Relaxed surfaces of Mg3Ir2P2 (C2/m)

Miller indices refer to the conventional cell with roughly a = 9.5 Å, b = 3.9 Å, c = 6.4 Å, beta = 107.6°. A slab's termination, or an adsorbate's site, needn't be the most stable one. Unless it was free, the lattice is the bulk crystal's, which may come from another functional.

A (20-1) slab (8 Ir, 12 Mg and 8 P atoms), relaxed in r2SCAN with the first 14 atoms held:
28
Lattice="3.9632 0 0 1.9816 6.6429 0 0 0 31.592" pbc="T T F"
Mg 1.982 1.456 11.482
Ir 1.982 6.561 13.005
P 1.982 4.156 13.161
Mg 3.963 2.405 13.635
P 1.982 0.654 14.109
Ir 3.963 4.893 14.265
Mg 1.982 3.355 15.788
Mg 1.982 6.267 15.804
Ir 3.963 4.729 17.327
P 3.963 2.324 17.483
Mg 1.982 0.573 17.957
P 1.982 5.465 18.431
Ir 1.982 3.061 18.587
Mg 3.963 1.523 20.11
Mg 3.963 2.179 7.148
Mg 1.982 4.559 8.54
Ir 1.982 1.981 8.846
P 3.963 6.307 8.806
Ir 3.963 0.251 9.912
P 3.963 2.692 9.93
Mg 3.963 5.13 11.326
Mg 3.963 4.492 20.266
P 1.982 0.287 21.662
Ir 1.982 2.727 21.68
Ir 3.963 0.998 22.746
P 3.963 3.315 22.786
Mg 1.982 5.063 23.052
Mg 1.982 0.8 24.444

A (20-1) slab (8 Ir, 12 Mg and 8 P atoms), relaxed in r2SCAN with the first 14 atoms held:
28
Lattice="3.9632 0 0 1.9816 6.6429 0 0 0 30.0859" pbc="T T F"
Ir 1.982 1.75 11.482
P 3.963 5.988 11.638
Mg 1.982 4.237 12.112
P 3.963 2.487 12.586
Ir 3.963 0.082 12.742
Mg 1.982 1.456 14.282
Mg 3.963 5.187 14.265
Ir 1.982 6.561 15.804
P 1.982 4.156 15.96
Mg 3.963 2.405 16.434
P 1.982 0.654 16.908
Ir 3.963 4.893 17.064
Mg 1.982 3.355 18.587
Mg 1.982 6.267 18.604
Mg 3.963 6.477 7.111
P 3.963 1.574 7.399
Ir 3.963 3.913 7.542
P 1.982 4.709 8.245
Ir 1.982 2.152 8.395
Mg 3.963 0.356 9.824
Mg 3.963 3.364 10.063
Ir 3.963 4.703 20.055
P 3.963 2.287 20.194
Mg 1.982 0.556 20.747
P 1.982 5.411 21.248
Ir 1.982 3.053 21.526
Mg 3.963 1.502 22.771
Mg 3.963 4.439 22.83

A (40-1) slab (10 Ir, 15 Mg and 10 P atoms), relaxed in r2SCAN:
35
Lattice="3.9632 0 0 1.9816 12.2422 0 0 0 25.8245" pbc="T T F"
Mg 3.963 0.174 7.078
P 3.963 4.999 7.238
Mg 1.982 3.044 7.518
Ir 1.982 5.537 8.12
Ir 1.982 0.712 8.674
Mg 3.963 7.277 8.812
P 3.963 1.786 9.401
P 3.963 10.775 9.447
Mg 3.963 4.475 9.898
Mg 1.982 9.189 10.309
Ir 1.982 11.769 10.33
Ir 1.982 6.624 10.743
Mg 1.982 1.341 11.302
P 3.963 7.73 11.567
P 1.982 4.502 11.858
Mg 3.963 10.779 12.258
Ir 3.963 5.597 12.573
Mg 3.963 3.014 12.912
Ir 3.963 0.43 13.251
Mg 1.982 7.491 13.567
P 1.982 1.525 13.967
P 1.982 10.539 14.258
Mg 1.982 4.686 14.523
Ir 3.963 11.645 15.082
Ir 3.963 6.5 15.494
Mg 3.963 9.08 15.515
Mg 3.963 1.552 15.926
P 3.963 4.241 16.423
P 1.982 7.494 16.378
Mg 1.982 10.993 17.013
Ir 1.982 5.315 17.151
Ir 1.982 0.49 17.704
Mg 1.982 2.983 18.306
P 3.963 1.028 18.587
Mg 3.963 5.853 18.747

A (100) slab (8 Ir, 12 Mg and 8 P atoms), relaxed in r2SCAN with the first 14 atoms held:
28
Lattice="3.9632 0 0 0 6.4673 0 0 0 30.6841" pbc="T T F"
P 1.982 4.219 11.6
Ir 0 5.505 11.929
Mg 1.982 1.089 12.155
Mg 0 3.234 13.122
Mg 1.982 5.378 14.089
Ir 0 0.962 14.316
P 1.982 2.248 14.645
P 0 5.745 16.039
Ir 1.982 0.563 16.368
Mg 0 2.615 16.595
Mg 1.982 4.759 17.562
Mg 0 0.437 18.529
Ir 1.982 2.488 18.755
P 0 3.774 19.085
P 0 3.017 7.124
Ir 1.982 3.899 7.792
Mg 0 5.697 7.81
Mg 1.982 1.454 8.238
Mg 0 3.498 9.81
Ir 1.982 5.845 9.864
P 0 0.695 10.196
P 1.982 0.831 20.489
Ir 0 2.148 20.821
Mg 1.982 4.495 20.874
Mg 0 0.071 22.446
Mg 1.982 2.296 22.874
Ir 0 4.094 22.892
P 1.982 4.976 23.56
